Relaxed crystal structures

ZrGeTe3 (C2/m), relaxed in r2SCAN+rVV10:
{"group": "C2/m", "cell": {"a": 7.073, "b": 12.019, "c": 7.668, "beta": 107.74}, "sites": [["Zr", "4g", 0, 0.3462, 0], ["Ge", "4i", 0.0626, 0, 0.1654], ["Te", "4i", 0.7441, 0, 0.2711], ["Te", "8j", 0.2651, 0.1813, 0.2553]]}
